Relaxed structures: Fd-3m MgAl2O4(100) on Fm-3m ThO2(110)

2 cells of MgAl2O4(100) on 3 of ThO2(110), with [011] along [001]; the film is strained by +4.0% and −1.9% in the plane and −1.2% along its normal. The learned potential PET-MAD placed the film on the substrate, for up to three pairs of terminations. DFT then relaxed up to 6 Å on each side of the interface, with the rest of the substrate held and the rest of the film rigid, and the same atoms of each slab alone.

The interface (36 Al, 18 Mg, 132 O and 30 Th atoms), relaxed in r2SCAN+rVV10:
216
Lattice="0 5.5896 0 -11.8573 0 0 0 0 51.2" pbc="T T F"
O -7.904 1.472 6.745
O -3.952 1.472 6.745
O 0 1.472 6.745
O -7.905 4.104 6.748
O -3.952 4.104 6.748
O 0 4.104 6.748
Th -9.876 2.789 6.851
Th -5.923 2.789 6.851
Th -1.971 2.789 6.851
Th -11.856 5.585 8.522
Th -7.903 5.585 8.522
Th -3.951 5.585 8.522
O -9.879 1.411 8.646
O -5.926 1.411 8.646
O -1.974 1.411 8.646
O -9.881 4.168 8.647
O -5.928 4.168 8.647
O -1.976 4.168 8.647
O -7.906 1.395 10.621
O -3.954 1.395 10.621
O -0.001 1.395 10.621
Th -9.879 2.793 10.64
Th -5.927 2.793 10.64
Th -1.975 2.793 10.64
O -7.906 4.188 10.619
O -3.953 4.188 10.619
O -0.001 4.188 10.619
Th -7.905 0 12.59
Th -3.952 0 12.59
Th 0 0 12.59
O -9.881 1.397 12.59
O -5.929 1.397 12.59
O -1.976 1.397 12.59
O -9.881 4.192 12.59
O -5.929 4.192 12.59
O -1.976 4.192 12.59
O -7.905 1.397 14.567
O -3.952 1.397 14.567
O 0 1.397 14.567
Th -9.881 2.795 14.567
Th -5.929 2.795 14.567
Th -1.976 2.795 14.567
O -7.905 4.192 14.567
O -3.952 4.192 14.567
O 0 4.192 14.567
Th -7.905 0 16.543
Th -3.952 0 16.543
Th 0 0 16.543
O -9.881 1.397 16.543
O -5.929 1.397 16.543
O -1.976 1.397 16.543
O -9.881 4.192 16.543
O -5.929 4.192 16.543
O -1.976 4.192 16.543
O -7.905 1.397 18.519
O -3.952 1.397 18.519
O 0 1.397 18.519
Th -9.881 2.795 18.519
Th -5.929 2.795 18.519
Th -1.976 2.795 18.519
O -7.905 4.192 18.519
O -3.952 4.192 18.519
O 0 4.192 18.519
O -5.958 1.416 20.446
Th -7.92 0.038 20.542
Th -3.961 0.031 20.481
O -9.854 1.394 20.517
O -1.969 1.377 20.477
O -9.938 4.173 20.482
O -5.928 4.224 20.499
O -1.931 4.167 20.469
Th -11.84 5.569 20.502
O -4.027 1.538 22.292
O -11.821 1.427 22.383
Th -1.948 2.716 22.387
Th -5.914 2.941 22.437
O -7.845 1.595 22.451
Th -9.905 2.773 22.49
O -3.673 4.264 22.546
O -8.265 4.345 22.59
O -0.025 4.198 22.671
O -5.948 5.061 23.398
O -2.055 1.03 23.957
Th -4.073 0.15 24.305
O -9.893 1.249 24.343
Th -7.761 0.325 24.496
O -5.639 1.96 24.531
Th -0.026 0.139 24.553
O -10.487 3.98 25.65
O -4.45 4.028 25.76
O -7.325 4.168 25.846
O -1.342 4.215 25.79
Al -5.996 2.982 26.054
O -0.768 1.563 26.214
O -7.282 1.567 26.324
Al -0.034 3.164 26.365
Mg -8.917 3.956 26.963
Mg -2.924 4.031 26.971
O -5.489 2.639 27.832
Al -7.227 1.189 28.049
Al -1.22 1.242 28.015
O -2.776 0.062 28.117
O -11.474 2.701 28.063
O -8.756 0.005 28.19
O -11.571 0.183 28.175
O -5.662 0.199 28.174
O -2.705 2.526 28.171
Al -4.254 1.317 28.287
O -8.753 2.531 28.269
Al -10.173 1.307 28.353
Mg -5.656 4.125 29.097
Mg -11.566 4.205 29.256
O -7.355 1.304 29.98
O -1.421 1.303 29.979
O -3.983 1.335 30.086
Al -8.621 2.704 30.141
Al -2.675 2.713 30.112
Al -8.622 5.478 30.139
Al -2.698 5.5 30.123
O -9.925 1.297 30.15
O -7.31 4.091 30.212
O -3.991 4.106 30.212
O -1.399 4.109 30.221
O -9.916 4.101 30.268
Mg -11.641 1.306 31.079
Mg -5.7 1.296 31.056
O -8.621 2.853 32.039
O -2.693 2.853 32.039
O -8.614 5.345 32.04
O -2.685 5.345 32.04
Al -10.099 4.099 32.124
Al -7.136 4.099 32.125
Al -4.171 4.099 32.124
Al -1.207 4.099 32.125
O -11.585 2.853 32.209
O -5.656 2.853 32.209
O -11.578 5.345 32.209
O -5.65 5.345 32.209
Mg -8.617 1.305 33.178
Mg -2.689 1.305 33.178
O -10.281 4.103 34.014
O -6.954 4.097 34.014
O -4.353 4.103 34.014
O -1.026 4.097 34.014
Al -11.583 2.702 34.117
Al -5.654 2.702 34.117
Al -11.582 5.497 34.115
Al -5.653 5.497 34.115
O -10.281 1.307 34.217
O -6.955 1.303 34.217
O -4.353 1.307 34.217
O -1.026 1.303 34.217
Mg -8.618 4.099 35.054
Mg -2.69 4.099 35.054
O -11.585 0.059 36.022
O -5.657 0.059 36.022
O -11.578 2.55 36.023
O -5.649 2.55 36.023
Al -10.1 1.305 36.107
Al -7.135 1.304 36.106
Al -4.171 1.305 36.107
Al -1.206 1.304 36.106
O -8.621 0.058 36.192
O -2.692 0.058 36.192
O -8.614 2.55 36.191
O -2.685 2.55 36.191
Mg -11.582 4.099 37.16
Mg -5.653 4.099 37.16
O -9.919 1.302 37.997
O -7.317 1.308 37.996
O -3.99 1.302 37.997
O -1.388 1.308 37.996
Al -8.617 2.702 38.098
Al -2.689 2.702 38.098
Al -8.618 5.497 38.099
Al -2.69 5.497 38.099
O -9.919 4.097 38.2
O -7.317 4.102 38.2
O -3.99 4.097 38.2
O -1.388 4.102 38.2
Mg -11.581 1.241 39.015
Mg -5.652 1.241 39.015
O -8.627 2.845 39.997
O -2.698 2.845 39.997
O -8.621 5.355 40.021
O -2.692 5.355 40.021
O -11.508 2.833 40.081
O -5.58 2.833 40.081
Al -10.073 4.122 40.106
Al -7.139 4.09 40.074
Al -4.145 4.122 40.106
Al -1.21 4.09 40.074
O -11.578 5.313 40.208
O -5.649 5.313 40.208
Mg -8.761 1.318 41.181
Mg -2.832 1.318 41.181
Al -11.518 2.608 41.873
Al -5.59 2.608 41.873
O -6.929 3.962 41.9
O -1.001 3.962 41.9
O -10.28 4.028 42.123
O -4.352 4.028 42.123
O -6.991 1.372 42.155
O -1.062 1.372 42.155
Al -11.65 5.401 42.206
Al -5.722 5.401 42.206
O -10.434 1.212 42.257
O -4.505 1.212 42.257
Mg -8.291 4 43.341
Mg -2.363 4 43.341
Al -7.385 1.252 43.908
Al -1.456 1.252 43.908
O -6.788 5.267 44.008
O -0.859 5.267 44.008
O -8.257 2.52 44.488
O -2.329 2.52 44.488

The strained slab of Fd-3m MgAl2O4(100) alone (36 Al, 18 Mg and 72 O atoms), relaxed in r2SCAN+rVV10:
126
Lattice="0 5.5896 0 -11.8573 0 0 0 0 32" pbc="T T F"
O -10.241 3.715 6.629
O -4.312 3.715 6.629
O -7.266 2.498 7.212
O -1.337 2.498 7.212
Al -11.618 3.128 7.303
Al -5.689 3.128 7.303
Mg -8.725 3.872 7.729
Mg -2.797 3.872 7.729
O -11.68 0.211 8.839
O -5.751 0.211 8.839
O -8.694 0.058 8.926
O -2.765 0.058 8.926
Al -7.246 1.416 8.873
Al -1.318 1.416 8.873
O -11.469 2.632 9.02
O -5.54 2.632 9.019
Al -10.183 1.267 9.169
Al -4.254 1.267 9.169
O -8.787 2.551 9.188
O -2.859 2.552 9.188
Mg -11.594 4.268 10.067
Mg -5.665 4.269 10.067
O -7.373 1.306 10.852
O -1.444 1.306 10.852
O -9.957 1.235 10.979
O -4.029 1.235 10.979
Al -8.664 2.702 11.021
Al -2.735 2.702 11.021
Al -8.62 5.485 10.991
Al -2.691 5.486 10.991
O -9.944 4.115 11.123
O -7.338 4.109 11.095
O -4.015 4.115 11.123
O -1.41 4.109 11.095
Mg -11.661 1.328 11.947
Mg -5.733 1.328 11.947
O -8.643 2.869 12.918
O -2.714 2.869 12.918
O -8.635 5.36 12.919
O -2.707 5.36 12.919
Al -10.121 4.114 13.002
Al -7.157 4.115 13.003
Al -4.192 4.114 13.002
Al -1.228 4.115 13.003
O -11.607 2.868 13.088
O -5.678 2.868 13.088
O -11.6 5.36 13.087
O -5.671 5.36 13.087
Mg -8.639 1.32 14.056
Mg -2.71 1.32 14.056
O -10.303 4.118 14.892
O -6.976 4.112 14.892
O -4.374 4.118 14.892
O -1.047 4.112 14.892
Al -11.604 2.717 14.995
Al -5.676 2.717 14.995
Al -11.603 5.512 14.993
Al -5.675 5.512 14.993
O -10.303 1.322 15.096
O -6.976 1.318 15.096
O -4.374 1.322 15.096
O -1.048 1.318 15.096
Mg -8.64 4.114 15.932
Mg -2.711 4.114 15.932
O -11.607 0.074 16.9
O -5.678 0.074 16.9
O -11.6 2.565 16.901
O -5.671 2.565 16.901
Al -10.121 1.32 16.986
Al -7.157 1.319 16.985
Al -4.193 1.32 16.986
Al -1.228 1.319 16.985
O -8.642 0.073 17.07
O -2.714 0.073 17.07
O -8.636 2.565 17.07
O -2.707 2.565 17.07
Mg -11.603 4.115 18.039
Mg -5.675 4.115 18.039
O -9.94 1.318 18.875
O -7.338 1.323 18.875
O -4.012 1.318 18.875
O -1.41 1.323 18.875
Al -8.639 2.717 18.976
Al -2.711 2.717 18.976
Al -8.64 5.512 18.977
Al -2.711 5.512 18.977
O -9.941 4.113 19.078
O -7.338 4.117 19.078
O -4.012 4.113 19.078
O -1.41 4.117 19.078
Mg -11.603 1.256 19.893
Mg -5.674 1.256 19.893
O -8.649 2.861 20.875
O -2.72 2.861 20.875
O -8.643 5.37 20.899
O -2.714 5.37 20.899
O -11.53 2.848 20.959
O -5.601 2.848 20.959
Al -10.095 4.137 20.984
Al -7.16 4.105 20.952
Al -4.166 4.137 20.984
Al -1.232 4.105 20.952
O -11.6 5.328 21.087
O -5.671 5.328 21.087
Mg -8.783 1.334 22.059
Mg -2.854 1.334 22.059
Al -11.54 2.623 22.751
Al -5.612 2.623 22.751
O -6.951 3.977 22.779
O -1.022 3.977 22.779
O -7.013 1.387 23.033
O -1.084 1.387 23.033
O -10.302 4.043 23.001
O -4.373 4.043 23.001
O -10.456 1.227 23.136
O -4.527 1.227 23.136
Al -11.672 5.416 23.085
Al -5.743 5.416 23.085
Mg -8.313 4.015 24.22
Mg -2.384 4.015 24.22
Al -7.406 1.267 24.786
Al -1.478 1.267 24.786
O -6.81 5.282 24.887
O -0.881 5.282 24.887
O -8.279 2.535 25.367
O -2.35 2.535 25.367
